Relaxed surfaces of HfZrAl6 (P4/mmm)

Miller indices refer to the conventional cell with roughly a = 3.9 Å, c = 8.9 Å. A slab's termination, or an adsorbate's site, needn't be the most stable one. Unless it was free, the lattice is the bulk crystal's, which may come from another functional.

A (112) slab (30 Al, 5 Hf and 5 Zr atoms), relaxed in PBEsol:
40
Lattice="5.544 0 0 0 10.4819 0 0 0 24.4254" pbc="T T F"
Al 0 9.198 7.413
Zr 2.772 3.781 7.525
Al 0 4.164 7.524
Al 1.444 1.119 7.563
Al 4.1 1.119 7.563
Al 1.449 6.474 7.559
Al 4.095 6.474 7.559
Hf 2.772 9.015 7.585
Zr 0 2.33 9.776
Hf 0 7.566 9.831
Al 2.772 2.32 9.875
Al 1.414 4.949 9.874
Al 4.13 4.949 9.874
Al 2.772 7.553 9.903
Al 1.4 10.15 9.874
Al 4.144 10.15 9.874
Al 0 0.843 12.213
Zr 2.772 0.843 12.213
Al 1.384 3.471 12.205
Al 4.16 3.471 12.205
Al 0 6.083 12.213
Hf 2.772 6.083 12.213
Al 1.384 8.696 12.22
Al 4.16 8.696 12.22
Al 2.772 4.614 14.522
Al 1.4 2.017 14.551
Al 4.144 2.017 14.551
Hf 0 4.601 14.595
Al 1.414 7.218 14.551
Al 4.13 7.218 14.551
Zr 0 9.837 14.649
Al 2.772 9.847 14.55
Hf 2.772 3.151 16.841
Al 1.444 0.567 16.862
Al 4.1 0.567 16.862
Al 1.449 5.693 16.867
Al 4.095 5.693 16.867
Al 0 8.003 16.901
Zr 2.772 8.385 16.9
Al 0 2.969 17.013

A (101) slab (36 Al, 6 Hf and 6 Zr atoms), relaxed in PBEsol:
48
Lattice="7.8404 0 0 0 9.7212 0 0 0 25.7619" pbc="T T F"
Al 7.823 4.828 7.693
Al 1.98 9.539 7.695
Al 7.799 1.237 8.505
Al 3.98 1.273 8.468
Al 2.025 6.174 8.512
Al 5.787 6.192 8.461
Zr 1.912 3.257 9.189
Zr 5.928 3.305 9.236
Hf 0.022 8.101 9.227
Hf 3.898 8.166 9.287
Al 5.883 0.415 10.186
Al 3.923 5.293 10.19
Al 1.965 0.461 10.279
Al 7.831 5.342 10.288
Al 3.917 2.526 11.044
Al 0.005 2.492 11.084
Al 1.952 7.359 11.099
Al 5.885 7.38 11.074
Al 1.963 4.53 11.968
Al 5.877 4.523 11.976
Al 3.921 9.373 11.986
Al 7.838 9.373 11.979
Zr 1.961 1.703 12.894
Zr 5.881 1.694 12.868
Hf 0 6.564 12.896
Hf 3.92 6.555 12.866
Al 0.001 3.746 13.776
Al 3.918 3.746 13.783
Al 1.957 8.596 13.786
Al 5.883 8.589 13.793
Al 3.925 0.906 14.678
Al 7.837 0.872 14.718
Al 1.965 5.739 14.688
Al 5.873 5.76 14.663
Al 5.885 2.937 15.483
Al 3.911 7.777 15.474
Al 1.963 2.983 15.576
Al 0.003 7.826 15.572
Zr 2.007 0.093 16.525
Hf 3.942 5.018 16.535
Hf 7.818 4.953 16.474
Zr 5.832 0.141 16.573
Al 0.06 2.125 17.294
Al 3.879 2.161 17.257
Al 1.866 6.927 17.301
Al 5.945 6.945 17.25
Al 5.9 3.58 18.067
Al 3.903 8.291 18.069

A (001) slab (12 Al, 2 Hf and 2 Zr atoms), relaxed in PBEsol with the first 8 atoms held:
16
Lattice="3.9202 0 0 0 3.9202 0 0 0 30.5531" pbc="T T F"
Al 1.96 0 11.919
Al 0 1.96 11.919
Al 0 0 14.157
Zr 1.96 1.96 14.157
Al 1.96 0 16.396
Al 0 1.96 16.396
Hf 0 0 18.605
Al 1.96 1.96 18.605
Al 1.96 0 7.636
Al 0 1.96 7.636
Hf 0 0 9.699
Al 1.96 1.96 9.826
Al 1.96 0 20.818
Al 0 1.96 20.818
Al 0 0 22.869
Zr 1.96 1.96 23.08

A (113) slab (72 Al, 12 Hf and 12 Zr atoms), relaxed in PBEsol:
96
Lattice="5.544 0 0 0 24.3548 0 0 0 27.1498" pbc="T T F"
Zr 0 1.434 7.578
Al 2.772 1.899 7.728
Al 1.311 4.061 8.107
Al 4.233 4.061 8.107
Al 1.429 16.433 8.076
Al 4.115 16.433 8.076
Al 0 18.944 8.401
Al 2.772 6.74 8.498
Hf 0 6.521 8.637
Hf 2.772 18.785 8.573
Al 1.438 21.271 9.04
Al 4.106 21.271 9.04
Al 1.331 9.039 9.1
Al 4.213 9.039 9.1
Al 0 23.686 9.313
Zr 2.772 23.896 9.4
Zr 0 11.613 9.584
Al 2.772 11.954 9.596
Al 1.359 14.241 9.983
Al 4.185 14.241 9.983
Al 1.345 2.068 10.085
Al 4.199 2.068 10.085
Hf 2.772 4.659 10.544
Hf 0 16.782 10.489
Al 2.772 16.817 10.533
Al 0 4.626 10.624
Al 1.395 19.354 11.039
Al 4.149 19.354 11.039
Al 1.372 7.168 11.093
Al 4.172 7.168 11.093
Zr 2.772 9.788 11.505
Zr 0 21.931 11.507
Al 2.772 21.981 11.53
Al 0 9.74 11.602
Al 1.386 0.15 12.016
Al 4.158 0.15 12.016
Al 1.368 12.336 12.093
Al 4.176 12.336 12.093
Al 0 14.866 12.532
Hf 2.772 14.882 12.514
Hf 0 2.711 12.59
Al 2.772 2.739 12.584
Al 1.386 17.44 13.049
Al 4.158 17.44 13.049
Al 1.385 5.274 13.107
Al 4.159 5.274 13.107
Zr 2.772 20.035 13.546
Zr 0 7.852 13.604
Al 2.772 7.867 13.595
Al 0 20.02 13.555
Al 1.387 22.612 14.043
Al 4.157 22.612 14.043
Al 1.386 10.447 14.1
Al 4.158 10.447 14.1
Al 0 0.793 14.566
Hf 2.772 0.821 14.56
Hf 0 13.004 14.636
Al 2.772 13.021 14.618
Al 1.386 3.382 15.134
Al 4.158 3.382 15.134
Al 1.404 15.551 15.057
Al 4.14 15.551 15.057
Al 2.772 18.147 15.548
Al 0 5.906 15.62
Zr 2.772 5.956 15.643
Zr 0 18.099 15.644
Al 1.377 8.533 16.111
Al 4.167 8.533 16.111
Al 1.4 20.719 16.057
Al 4.144 20.719 16.057
Al 2.772 23.26 16.526
Al 0 11.07 16.617
Hf 0 23.228 16.606
Hf 2.772 11.105 16.661
Al 1.427 1.464 17.065
Al 4.117 1.464 17.065
Al 1.413 13.646 17.167
Al 4.131 13.646 17.167
Al 0 15.932 17.553
Zr 2.772 16.274 17.566
Zr 0 3.991 17.75
Al 2.772 4.201 17.837
Al 1.334 6.616 18.11
Al 4.21 6.616 18.11
Al 1.441 18.847 18.05
Al 4.103 18.847 18.05
Hf 2.772 21.366 18.513
Hf 0 9.101 18.577
Al 2.772 8.943 18.749
Al 0 21.146 18.652
Al 1.461 23.826 19.043
Al 4.083 23.826 19.043
Al 1.343 11.454 19.074
Al 4.201 11.454 19.074
Al 0 1.633 19.421
Zr 2.772 2.098 19.572
